Relaxed structures from a DFT study of interstitial H near the interface of SiO2 on Si0.5Ge0.5(001) strained to Si

They can include metastable forms and reference structures, such as a clean host or a free molecule. Learned potentials proposed many of the starting structures, and made any amorphous part.

A periodic cell (Ge44H7O69Si89, charge +1), relaxed in r2SCAN:
209
Lattice="10.8886 0 0 0 10.8886 0 0.5626 0.159 30.5215" pbc="T T T"
O 2.861 8.153 0.137
O 8.377 2.661 0.252
Si 4.39 4.139 0.616
Si 1.689 7.077 0.578
Si 3.935 9.314 0.617
Si 1.31 1.228 0.699
Si 7.491 7.338 0.748
Si 9.131 9.094 0.729
Si 7.281 1.535 0.753
Si 9.447 3.775 0.832
Si 2.796 5.388 1.864
Ge 5.615 8.218 1.937
Ge 5.712 2.79 2.038
Si 8.304 5.486 1.989
Ge 0.13 8.222 1.952
Si 2.807 10.87 1.997
Si 8.275 10.811 2.11
Ge 0.105 2.625 2.172
Ge 4.212 1.382 3.349
Ge 4.198 6.757 3.299
Si 1.528 4.077 3.387
Ge 9.706 6.784 3.416
Si 1.48 9.543 3.417
Ge 9.613 1.258 3.549
Si 7.011 4.149 3.461
Si 6.871 9.546 3.473
Si 2.866 8.167 4.739
Si 2.88 2.757 4.785
Ge 0.162 5.388 4.844
Ge 5.547 5.426 4.827
Si 8.299 8.184 4.785
Si 8.31 2.755 4.854
Ge 0.135 10.796 4.924
Ge 5.522 10.891 4.863
Ge 1.541 1.369 6.21
Ge 6.95 1.382 6.243
Si 4.185 4.077 6.231
Si 9.657 4.06 6.25
Ge 1.558 6.806 6.206
Ge 6.971 6.815 6.209
Si 4.146 9.505 6.21
Si 9.596 9.474 6.268
Si 2.856 5.415 7.643
Si 8.293 5.404 7.616
Ge 5.573 8.206 7.622
Ge 11.026 8.156 7.639
Si 2.826 10.845 7.625
Si 8.274 10.854 7.646
Ge 0.151 2.727 7.655
Ge 5.57 2.764 7.655
Ge 4.161 1.352 9.013
Si 1.532 4.065 9.047
Si 6.972 4.092 9.046
Ge 4.201 6.806 9.042
Ge 9.638 6.756 9.035
Si 1.492 9.521 9.039
Ge 9.627 1.336 9.054
Si 6.93 9.538 9.056
Si 8.297 2.748 10.449
Si 2.85 8.206 10.433
Si 8.288 8.164 10.401
Si 2.865 2.735 10.456
Ge 5.586 5.411 10.464
Ge 11.019 5.359 10.46
Ge 11.004 10.83 10.482
Ge 5.524 10.89 10.452
Ge 6.91 1.405 11.848
Ge 1.566 6.753 11.811
Si 9.593 9.459 11.831
Ge 1.539 1.341 11.863
Si 9.653 4.026 11.885
Si 4.217 4.055 11.863
Ge 6.991 6.8 11.861
Si 4.136 9.568 11.86
Ge 10.984 8.063 13.176
Ge 5.559 8.236 13.182
Si 8.197 10.815 13.156
Ge 11.051 2.696 13.301
Si 2.912 5.398 13.253
Si 8.302 5.365 13.27
Ge 5.554 2.777 13.369
Si 2.82 10.876 13.353
Ge 9.549 1.227 14.543
Ge 4.264 6.844 14.621
Si 1.413 9.403 14.575
Si 6.846 9.588 14.627
Si 1.579 4.084 14.656
Ge 9.663 6.69 14.682
Ge 4.146 1.405 14.821
Si 6.993 4.131 14.764
H 9.583 9.295 15.179
Si 8.434 8.401 15.853
Si 10.841 10.648 15.917
Si 8.35 2.658 16.002
Si 2.798 8.16 15.956
Ge 11.111 5.37 16.118
Ge 5.861 5.773 16.128
Si 3.038 3.034 16.216
Ge 5.576 10.895 16.191
O 1.041 0.841 16.535
Si 10.082 3.579 17.271
Si 4.233 4.677 17.407
Si 1.798 6.617 17.395
Si 3.965 9.58 17.364
Si 7.248 1.193 17.457
Si 9.389 9.818 17.579
Si 0.818 1.959 17.691
O 2.313 2.618 17.677
Ge 7.063 7.251 17.78
O 3.031 5.671 17.933
O 8.309 10.952 18.037
H 3.047 10.501 18.091
H 9.672 3.961 18.635
O 6.723 2.058 18.731
O 4.981 4.051 18.701
O 1.079 7.312 18.682
Si 5.389 8.592 18.888
O 9.869 8.963 18.877
O 0.356 1.161 19.027
Si 6.297 3.455 19.424
O 7.537 4.511 19.413
O 9.652 6.38 19.518
Si 10.643 7.672 19.526
Si 8.058 6.035 19.698
O 5.927 9.912 19.711
O 4.862 7.523 20.024
Si 10.97 1.229 20.622
O 5.868 3.154 20.931
O 9.38 1.175 20.987
O 11.104 8.126 21.004
O 0.718 2.614 21.121
Si 5.668 10.433 21.233
O 4.685 0.817 21.32
O 7.799 6.324 21.281
O 0.752 10.777 21.258
O 3.286 2.989 21.541
Si 4.62 7.668 21.635
Si 4.741 2.368 21.783
O 7.086 10.888 21.824
O 1.615 4.987 21.882
Si 10.986 9.453 21.934
O 3.089 7.263 21.954
O 4.972 9.203 22.035
Si 8.635 0.266 22.12
Si 1.796 3.367 22.055
O 9.403 9.73 22.17
O 5.562 6.674 22.477
Si 7.055 6.113 22.715
Si 2.37 6.085 22.804
O 7.031 4.556 23.173
O 5.24 2.539 23.313
O 0.83 9.197 23.339
O 8.747 1.004 23.543
O 1.491 2.848 23.55
O 3.505 5.251 23.604
O 1.394 6.715 23.917
O 7.73 6.984 23.898
Si 6.238 3.514 24.143
H 1.937 3.247 24.305
Si 0.705 8.06 24.481
O 10.061 7.719 24.765
Si 8.116 1.216 25.009
O 7.234 2.574 24.996
Si 3.935 5.131 25.149
O 5.365 4.392 25.186
Si 8.619 7.22 25.229
O 7.219 10.802 25.414
O 2.762 4.212 25.801
O 4.04 6.588 25.827
O 1.386 8.581 25.832
O 9.354 1.424 26.027
O 8.737 5.809 26.034
O 8.007 8.377 26.193
O 5.478 8.82 26.188
Si 6.915 9.555 26.414
H 2.824 10.603 26.355
O 0.789 2.677 26.651
Si 4.576 7.669 26.909
Si 2.174 9.434 26.956
Si 10.189 2.227 27.145
Si 2.062 3.56 27.104
O 9.393 3.603 27.496
Si 8.996 5.18 27.503
O 3.305 8.426 27.574
O 3.153 2.615 27.826
O 5.318 4.158 27.921
O 6.933 10.173 27.919
O 5.45 6.839 28.004
O 1.654 4.765 28.091
O 1.13 9.947 28.088
O 10.211 6.03 28.193
O 5.41 1.457 28.251
O 10.386 1.185 28.38
O 7.635 5.342 28.356
Si 4.596 2.826 28.514
Si 6.048 5.452 28.593
Si 6.178 0.231 28.989
Si 0.608 5.528 29.05
Si 11.034 10.756 29.08
O 9.91 9.738 29.676
O 1.424 6.724 29.772
H 7.748 7.269 29.841
O 5.113 10.216 29.817
O 7.265 0.909 29.97
O 4.431 3.129 30.102
O 10.932 4.471 30.127
H 2.435 2.271 30.202
O 5.757 5.391 30.199
O 0.934 0.312 30.419

A periodic cell (Ge44H7O69Si89, charge -1), relaxed in r2SCAN:
209
Lattice="10.8886 0 0 0 10.8886 0 0.5626 0.159 30.5215" pbc="T T T"
O 2.827 8.099 0.135
O 8.354 2.604 0.242
Si 1.658 7.025 0.595
Si 3.894 9.265 0.626
Si 1.274 1.179 0.72
Si 4.345 4.095 0.651
Si 7.457 7.287 0.727
Si 9.089 9.044 0.708
Si 7.246 1.495 0.766
Si 9.429 3.717 0.821
Si 2.75 5.335 1.877
Ge 0.081 8.165 1.941
Ge 5.579 8.159 1.92
Ge 5.67 2.73 2.043
Si 8.271 5.427 1.956
Si 2.762 10.804 2.003
Si 8.231 10.748 2.095
Ge 0.072 2.578 2.179
Ge 4.164 6.698 3.291
Ge 4.172 1.31 3.352
Si 1.489 4.019 3.401
Si 6.982 4.088 3.444
Ge 9.66 6.713 3.404
Si 1.434 9.473 3.415
Ge 9.578 1.185 3.534
Si 6.832 9.477 3.465
Si 2.818 8.091 4.722
Si 2.835 2.68 4.778
Si 8.267 2.675 4.825
Ge 0.109 5.318 4.841
Ge 5.505 5.347 4.798
Si 8.242 8.098 4.771
Ge 10.973 10.719 4.91
Ge 5.478 10.809 4.857
Ge 1.49 1.289 6.2
Ge 6.912 1.306 6.225
Si 4.147 3.998 6.209
Si 9.602 3.969 6.233
Ge 1.512 6.734 6.197
Ge 6.907 6.723 6.199
Si 4.094 9.416 6.196
Si 9.547 9.385 6.241
Ge 10.975 2.631 7.637
Ge 5.526 2.681 7.63
Si 2.812 5.325 7.61
Si 8.225 5.294 7.59
Ge 5.498 8.097 7.606
Ge 10.965 8.073 7.618
Si 2.77 10.75 7.598
Si 8.221 10.751 7.612
Ge 9.575 1.213 9.034
Ge 4.12 1.252 8.968
Si 1.483 3.975 9.002
Ge 9.566 6.657 8.985
Si 1.434 9.431 9.021
Si 6.876 9.423 9.011
Si 6.925 3.98 9.051
Ge 4.125 6.702 9.051
Si 2.809 2.626 10.388
Si 8.227 2.58 10.44
Ge 10.94 5.254 10.383
Si 2.743 8.097 10.429
Si 8.228 8.052 10.361
Ge 5.452 10.743 10.384
Ge 5.548 5.322 10.453
Ge 10.959 10.728 10.48
Ge 6.847 1.177 11.825
Ge 1.506 1.261 11.844
Si 4.145 3.943 11.79
Si 9.616 3.89 11.805
Ge 1.379 6.672 11.793
Si 9.515 9.354 11.805
Si 4.062 9.457 11.816
Ge 6.927 6.739 11.859
Si 2.791 5.305 13.114
Ge 5.464 2.575 13.233
Si 8.29 5.233 13.153
Ge 10.815 7.974 13.243
Ge 5.581 8.293 13.182
Si 8.15 10.625 13.205
Ge 11.014 2.611 13.274
Si 2.769 10.762 13.318
Ge 4.146 6.774 14.361
Ge 9.572 1.081 14.503
Si 6.939 3.908 14.516
Si 1.56 4.018 14.611
Si 1.33 9.334 14.567
Ge 4.144 1.258 14.804
Ge 9.483 6.543 14.757
Si 7.015 9.381 14.915
Ge 5.802 5.61 15.684
Si 2.808 8.078 15.849
Si 8.336 2.568 15.868
Si 7.465 7.257 15.906
H 8.226 9.727 16.049
Si 10.745 10.486 15.963
Si 3.067 2.974 16.139
Ge 11.116 5.318 16.1
Ge 5.634 10.845 16.248
O 0.931 0.606 16.707
Si 10.05 3.499 17.17
Si 4.33 4.664 17.238
Si 1.859 6.574 17.341
Si 3.984 9.467 17.301
Si 7.344 1.233 17.499
O 2.284 2.545 17.555
Si 9.159 9.668 17.63
Si 0.791 1.893 17.672
O 3.124 5.63 17.802
H 3.01 10.32 18.04
O 8.486 0.225 18.134
Ge 7.533 7.92 18.152
H 9.57 3.882 18.516
O 5.131 4.157 18.555
O 6.923 2.243 18.723
O 1.274 7.255 18.705
O 10.24 9.108 18.805
Si 5.444 8.687 18.913
O 0.447 1.304 19.132
Si 6.435 3.65 19.353
O 7.601 4.79 19.39
Si 10.859 7.78 19.503
O 9.845 6.495 19.607
O 5.717 10.127 19.687
Si 8.223 6.274 19.753
O 4.978 7.633 20.103
Si 11.015 1.377 20.695
O 5.934 3.343 20.857
O 9.421 1.328 21.048
O 0.428 8.262 20.992
O 0.736 2.774 21.203
Si 5.629 10.603 21.221
O 4.692 1.012 21.365
O 7.955 6.443 21.363
O 0.789 10.942 21.38
O 3.345 3.216 21.46
O 7.1 0.121 21.726
Si 4.797 2.585 21.714
Si 4.724 7.811 21.694
Si 11.02 9.557 21.913
O 1.654 5.138 21.951
O 3.202 7.382 22.034
O 9.408 9.779 22.013
Si 8.647 0.324 22.062
Si 1.869 3.517 22.062
O 5.007 9.367 22.083
O 5.693 6.857 22.567
Si 7.179 6.258 22.764
Si 2.448 6.216 22.855
O 7.123 4.704 23.246
O 5.27 2.754 23.255
O 0.716 9.295 23.39
O 8.741 0.93 23.556
O 1.667 2.933 23.552
O 3.568 5.348 23.652
O 7.894 7.111 23.941
O 1.478 6.854 23.968
Si 6.295 3.632 24.141
H 2.137 3.319 24.298
Si 0.766 8.178 24.542
O 7.252 2.603 24.944
Si 8.093 1.218 24.994
O 10.194 7.745 25.03
O 5.424 4.463 25.231
Si 3.971 5.159 25.194
Si 8.697 7.283 25.327
O 7.163 10.836 25.438
O 2.808 4.188 25.8
O 1.56 8.783 25.793
O 4.006 6.586 25.932
O 9.325 1.418 26.023
O 8.704 5.846 26.095
O 5.493 8.789 26.201
O 8.044 8.446 26.255
Si 6.901 9.577 26.436
O 0.772 2.662 26.611
H 2.957 10.732 26.59
Si 4.588 7.674 26.974
Si 2.258 9.524 27.04
Si 10.178 2.214 27.13
Si 2.038 3.552 27.075
O 9.392 3.596 27.482
Si 8.964 5.163 27.538
O 3.346 8.463 27.651
O 3.095 2.607 27.841
O 5.248 4.156 27.944
O 6.885 10.182 27.939
O 1.591 4.772 28.024
O 5.468 6.837 28.059
O 1.133 9.945 28.127
O 5.348 1.447 28.262
O 10.156 6.015 28.26
O 10.38 1.17 28.361
O 7.596 5.26 28.385
Si 4.537 2.815 28.534
Si 6.015 5.422 28.634
Si 6.116 0.224 29.01
Si 0.578 5.483 29.059
Si 10.997 10.74 29.094
O 9.868 9.707 29.65
O 1.41 6.664 29.777
H 7.707 7.23 29.819
O 5.054 10.195 29.823
O 7.211 0.897 29.973
O 4.372 3.106 30.117
O 10.935 4.381 30.106
H 2.408 2.182 30.194
O 5.723 5.348 30.233
O 0.849 0.291 30.456

A periodic cell (Ge44H7O69Si89, charge +1), relaxed in HSE06:
209
Lattice="10.8886 0 0 0 10.8886 0 0.5626 0.159 30.5215" pbc="T T T"
O 2.845 8.123 0.157
O 8.362 2.638 0.272
Si 1.674 7.051 0.599
Si 3.908 9.289 0.637
Si 1.286 1.195 0.727
Si 4.362 4.126 0.657
Si 7.475 7.311 0.748
Si 9.105 9.07 0.72
Si 7.261 1.522 0.778
Si 9.436 3.749 0.838
Si 2.77 5.369 1.882
Ge 0.095 8.19 1.947
Ge 5.597 8.187 1.928
Ge 5.68 2.754 2.05
Si 8.281 5.454 1.977
Si 2.768 10.821 2.012
Si 8.248 10.775 2.101
Ge 0.097 2.612 2.179
Ge 4.181 1.335 3.347
Ge 4.18 6.729 3.292
Si 1.512 4.051 3.4
Si 6.992 4.113 3.45
Ge 9.676 6.742 3.407
Si 1.447 9.493 3.42
Ge 9.599 1.215 3.528
Si 6.85 9.505 3.466
Si 2.834 8.117 4.718
Si 2.852 2.709 4.77
Si 8.284 2.703 4.816
Ge 0.125 5.345 4.835
Ge 5.516 5.375 4.794
Si 8.259 8.128 4.765
Ge 5.488 10.837 4.848
Ge 0.098 10.746 4.904
Ge 1.508 1.315 6.185
Ge 6.928 1.332 6.21
Si 4.159 4.028 6.2
Si 9.617 3.997 6.22
Ge 6.924 6.749 6.186
Ge 1.529 6.758 6.187
Si 4.108 9.445 6.185
Si 9.56 9.416 6.232
Ge 5.542 2.71 7.608
Ge 10.995 2.661 7.615
Si 8.237 5.318 7.572
Si 2.825 5.351 7.597
Ge 5.516 8.128 7.585
Ge 10.98 8.101 7.597
Si 2.783 10.776 7.581
Si 8.237 10.782 7.597
Ge 4.131 1.286 8.94
Ge 9.592 1.25 9.009
Si 1.499 4.001 8.983
Si 6.94 4.004 9.029
Ge 4.143 6.734 9.024
Ge 9.578 6.686 8.958
Si 1.447 9.457 8.998
Si 6.895 9.452 8.987
Ge 10.956 5.288 10.349
Si 8.242 8.081 10.334
Ge 5.482 10.788 10.347
Si 8.248 2.616 10.415
Si 2.827 2.657 10.364
Ge 5.554 5.344 10.419
Si 2.756 8.122 10.397
Ge 10.972 10.758 10.447
Ge 6.865 1.22 11.796
Ge 1.52 1.284 11.808
Si 9.624 3.941 11.771
Si 4.158 3.971 11.766
Ge 1.402 6.693 11.762
Ge 6.956 6.741 11.819
Si 9.54 9.374 11.768
Si 4.072 9.511 11.756
Si 2.781 5.304 13.091
Ge 5.483 8.204 13.084
Ge 5.498 2.629 13.207
Ge 11.032 2.658 13.214
Si 8.313 5.27 13.15
Ge 10.837 7.998 13.204
Si 8.14 10.617 13.152
Si 2.819 10.818 13.277
Ge 9.494 1.183 14.407
Ge 4.11 6.752 14.387
Si 6.95 3.967 14.513
Si 1.422 9.328 14.492
Si 1.552 4.033 14.601
Ge 9.518 6.588 14.738
Si 6.812 9.36 14.679
Ge 4.182 1.308 14.764
Ge 5.823 5.679 15.691
Si 10.81 10.611 15.677
Si 8.331 2.621 15.872
Si 7.512 7.393 15.85
Si 2.81 8.088 15.88
Si 3.055 2.969 16.106
Ge 11.116 5.334 16.095
Ge 5.648 10.848 16.191
H 9.703 9.585 16.487
O 0.644 0.446 16.908
Si 10.054 3.517 17.17
Si 4.327 4.671 17.234
Si 3.985 9.521 17.283
O 2.242 2.392 17.437
Si 1.849 6.572 17.36
Si 7.324 1.249 17.452
Si 0.729 1.864 17.712
O 3.115 5.625 17.795
H 3.013 10.432 17.943
Si 8.977 9.551 18.018
O 8.479 0.197 18.053
Ge 7.401 7.817 18.188
H 9.553 3.903 18.505
O 5.146 4.145 18.524
O 6.912 2.221 18.692
O 1.259 7.251 18.72
O 10.268 9.102 18.869
Si 5.355 8.729 18.958
O 0.46 1.406 19.215
Si 6.416 3.616 19.359
O 7.595 4.753 19.402
O 9.82 6.503 19.613
Si 10.881 7.741 19.58
O 5.721 10.136 19.716
Si 8.217 6.213 19.81
O 4.873 7.66 20.099
Si 11.016 1.392 20.779
O 5.897 3.301 20.838
O 0.434 8.252 21.039
O 9.416 1.296 21.075
O 0.703 2.774 21.334
Si 5.633 10.589 21.271
O 4.696 0.991 21.404
O 7.962 6.416 21.393
O 0.8 10.93 21.39
O 3.321 3.184 21.483
Si 4.775 2.566 21.745
Si 4.682 7.8 21.713
O 7.119 10.96 21.741
O 1.655 5.124 22.019
Si 11.044 9.56 21.969
O 9.432 9.767 22.048
Si 8.654 0.302 22.115
O 3.172 7.375 22.067
O 5 9.346 22.098
Si 1.875 3.508 22.151
O 5.682 6.827 22.506
Si 7.155 6.241 22.793
Si 2.441 6.212 22.919
O 7.102 4.688 23.248
O 5.27 2.752 23.264
O 0.767 9.303 23.423
O 8.742 0.919 23.588
O 1.725 2.917 23.635
O 3.579 5.365 23.692
O 1.472 6.858 24.018
O 7.826 7.109 23.969
Si 6.288 3.622 24.165
H 2.166 3.323 24.387
Si 0.748 8.18 24.58
O 7.253 2.598 24.947
O 10.142 7.769 24.948
Si 8.102 1.223 25.031
O 5.421 4.45 25.25
Si 3.98 5.168 25.236
Si 8.673 7.294 25.334
O 7.176 10.845 25.469
O 2.807 4.211 25.832
O 1.48 8.762 25.868
O 9.339 1.446 26.037
O 4.039 6.597 25.955
O 8.724 5.862 26.098
O 5.499 8.809 26.233
O 8.042 8.455 26.27
Si 6.906 9.59 26.469
H 2.932 10.719 26.54
O 0.782 2.684 26.647
Si 4.595 7.693 27.003
Si 2.047 3.569 27.112
Si 2.244 9.532 27.058
Si 10.185 2.238 27.152
O 9.396 3.617 27.495
Si 8.98 5.186 27.546
O 3.341 8.477 27.655
O 3.117 2.628 27.859
O 5.272 4.179 27.966
O 6.892 10.202 27.965
O 1.609 4.782 28.064
O 5.467 6.86 28.092
O 1.164 9.991 28.17
O 5.368 1.477 28.293
O 10.177 6.034 28.257
O 10.377 1.187 28.376
O 7.612 5.304 28.386
Si 4.555 2.844 28.553
Si 6.034 5.448 28.651
Si 6.13 0.251 29.032
Si 0.589 5.511 29.073
Si 11.002 10.768 29.115
O 9.884 9.723 29.667
O 1.422 6.688 29.794
H 7.733 7.239 29.843
O 5.07 10.229 29.851
O 7.226 0.918 29.997
O 4.372 3.146 30.133
O 10.931 4.432 30.133
H 2.45 2.169 30.197
O 5.755 5.367 30.251
O 0.827 0.329 30.488

A periodic cell (Ge44H7O69Si89, charge +1), relaxed in HSE06:
209
Lattice="10.8886 0 0 0 10.8886 0 0.5626 0.159 30.5215" pbc="T T T"
O 2.871 8.14 0.158
O 8.375 2.657 0.275
Si 4.399 4.149 0.629
Si 1.7 7.067 0.601
Si 3.939 9.302 0.641
Si 1.322 1.209 0.712
Si 7.281 1.53 0.771
Si 7.51 7.333 0.778
Si 9.143 9.093 0.753
Si 9.447 3.767 0.856
Si 2.809 5.388 1.883
Ge 5.713 2.787 2.049
Si 8.312 5.478 2.011
Ge 0.139 8.215 1.97
Ge 5.626 8.211 1.952
Si 2.804 10.849 2.017
Si 8.277 10.806 2.122
Ge 0.114 2.612 2.179
Ge 4.208 6.754 3.318
Ge 4.211 1.373 3.359
Si 1.539 4.068 3.397
Ge 9.712 6.777 3.435
Si 1.487 9.531 3.443
Si 7.015 4.144 3.478
Si 6.88 9.538 3.489
Ge 9.62 1.249 3.562
Si 2.887 2.751 4.792
Ge 5.554 5.418 4.837
Si 2.876 8.16 4.75
Si 8.303 8.176 4.795
Si 8.319 2.75 4.854
Ge 0.172 5.378 4.851
Ge 0.14 10.792 4.936
Ge 5.526 10.884 4.868
Ge 1.548 1.369 6.226
Ge 6.96 1.378 6.244
Si 4.189 4.07 6.239
Ge 1.568 6.798 6.215
Ge 6.973 6.808 6.226
Si 4.15 9.499 6.22
Si 9.661 4.052 6.256
Si 9.602 9.467 6.272
Si 2.865 5.405 7.643
Si 8.298 5.389 7.619
Ge 0.143 8.152 7.634
Ge 5.571 8.201 7.631
Si 2.836 10.839 7.629
Si 8.281 10.845 7.639
Ge 0.157 2.731 7.664
Ge 5.582 2.759 7.651
Ge 4.177 1.349 9.013
Ge 9.646 6.75 9.027
Si 1.501 9.513 9.038
Ge 9.629 1.328 9.053
Si 1.545 4.069 9.056
Si 6.982 4.076 9.055
Ge 4.195 6.798 9.056
Si 6.941 9.536 9.052
Si 2.884 2.734 10.445
Si 2.837 8.197 10.442
Si 8.295 8.156 10.384
Ge 5.546 10.883 10.447
Si 8.299 2.724 10.458
Ge 5.595 5.401 10.458
Ge 11.031 5.372 10.454
Ge 11.021 10.832 10.469
Ge 6.999 6.798 11.849
Si 9.589 9.47 11.803
Si 4.139 9.571 11.838
Ge 1.556 1.345 11.851
Ge 6.909 1.388 11.882
Si 9.661 4.03 11.857
Si 4.217 4.061 11.863
Ge 1.533 6.773 11.854
Si 8.322 5.36 13.236
Ge 10.943 8.121 13.211
Ge 5.549 8.226 13.154
Si 8.22 10.778 13.172
Ge 11.073 2.721 13.264
Si 2.905 5.397 13.252
Si 2.857 10.887 13.329
Ge 5.553 2.786 13.374
Ge 9.584 1.25 14.501
Ge 4.26 6.845 14.611
Si 1.459 9.43 14.569
Si 6.854 9.53 14.628
Si 1.6 4.064 14.662
Si 7.015 4.14 14.739
Ge 9.642 6.692 14.693
Ge 4.165 1.398 14.834
Si 11.009 10.812 15.845
Si 8.079 8.011 15.934
Si 8.38 2.666 15.97
Si 2.814 8.165 15.967
Ge 11.136 5.381 16.09
Ge 5.847 5.748 16.108
Si 3.038 3.012 16.241
Ge 5.61 10.876 16.177
H 9.178 9.056 16.341
O 1.146 0.986 16.53
Si 10.082 3.619 17.254
Si 7.29 1.189 17.408
Si 4.251 4.637 17.366
Si 1.834 6.592 17.386
Si 3.976 9.597 17.366
Si 9.639 10.001 17.558
Si 0.832 2.044 17.726
O 2.319 2.7 17.748
O 3.078 5.662 17.903
Ge 6.968 7.205 17.858
O 8.378 10.925 17.928
H 3.054 10.549 18.044
O 5.048 4.03 18.643
H 9.644 4.013 18.602
O 6.795 2.035 18.704
O 1.108 7.24 18.692
O 9.958 8.936 18.712
Si 5.329 8.583 18.921
O 11.195 1.159 18.994
Si 6.333 3.422 19.399
O 7.575 4.476 19.442
O 9.627 6.411 19.502
Si 10.662 7.66 19.477
Si 8.052 6.011 19.71
O 5.921 9.883 19.735
O 4.782 7.543 20.062
Si 10.957 1.249 20.608
O 5.864 3.107 20.888
O 11.083 8.172 20.938
O 9.377 1.205 20.996
O 0.733 2.633 21.061
Si 5.661 10.427 21.247
O 0.742 10.798 21.231
O 4.663 0.798 21.316
O 7.785 6.317 21.282
O 3.285 2.991 21.517
Si 4.596 7.681 21.675
Si 4.733 2.354 21.758
O 7.079 10.911 21.811
O 1.618 4.994 21.877
Si 10.972 9.472 21.9
Si 1.798 3.375 22.025
O 3.072 7.285 22.014
Si 8.625 0.282 22.118
O 4.978 9.208 22.072
O 9.393 9.748 22.127
O 5.559 6.682 22.484
Si 7.046 6.111 22.722
Si 2.344 6.09 22.826
O 7.004 4.553 23.167
O 5.23 2.534 23.282
O 0.813 9.193 23.295
O 1.471 2.83 23.503
O 8.741 0.985 23.552
O 3.471 5.256 23.625
O 1.332 6.712 23.907
O 7.739 6.965 23.9
Si 6.215 3.503 24.129
H 1.889 3.218 24.277
Si 0.683 8.081 24.462
O 10.037 7.781 24.766
Si 8.103 1.211 25.015
O 7.213 2.56 24.97
O 5.333 4.361 25.174
Si 3.914 5.118 25.164
Si 8.615 7.232 25.236
O 7.211 10.8 25.429
O 2.738 4.206 25.811
O 4.046 6.571 25.836
O 1.397 8.616 25.784
O 9.339 1.444 26.023
O 8.775 5.83 26.04
O 7.977 8.375 26.193
O 5.459 8.819 26.205
Si 6.893 9.557 26.43
H 2.83 10.614 26.375
O 0.783 2.666 26.665
Si 4.561 7.661 26.919
Si 2.162 9.44 26.946
Si 2.051 3.555 27.12
Si 10.178 2.228 27.151
O 9.393 3.612 27.494
Si 9.004 5.19 27.511
O 3.276 8.411 27.558
O 3.153 2.625 27.837
O 5.327 4.154 27.929
O 6.91 10.18 27.929
O 5.428 6.834 28.017
O 1.634 4.755 28.102
O 1.097 9.936 28.059
O 10.212 6.029 28.22
O 5.397 1.459 28.283
O 7.629 5.362 28.334
O 10.365 1.171 28.37
Si 4.594 2.835 28.531
Si 6.046 5.453 28.6
Si 6.169 0.233 29.015
Si 0.605 5.52 29.076
Si 11.029 10.751 29.076
O 9.921 9.738 29.7
O 1.436 6.701 29.799
O 5.114 10.215 29.845
H 7.775 7.252 29.872
O 7.261 0.907 29.987
O 4.422 3.156 30.109
O 10.924 4.468 30.148
H 2.491 2.256 30.247
O 5.772 5.389 30.203
O 0.961 0.32 30.384
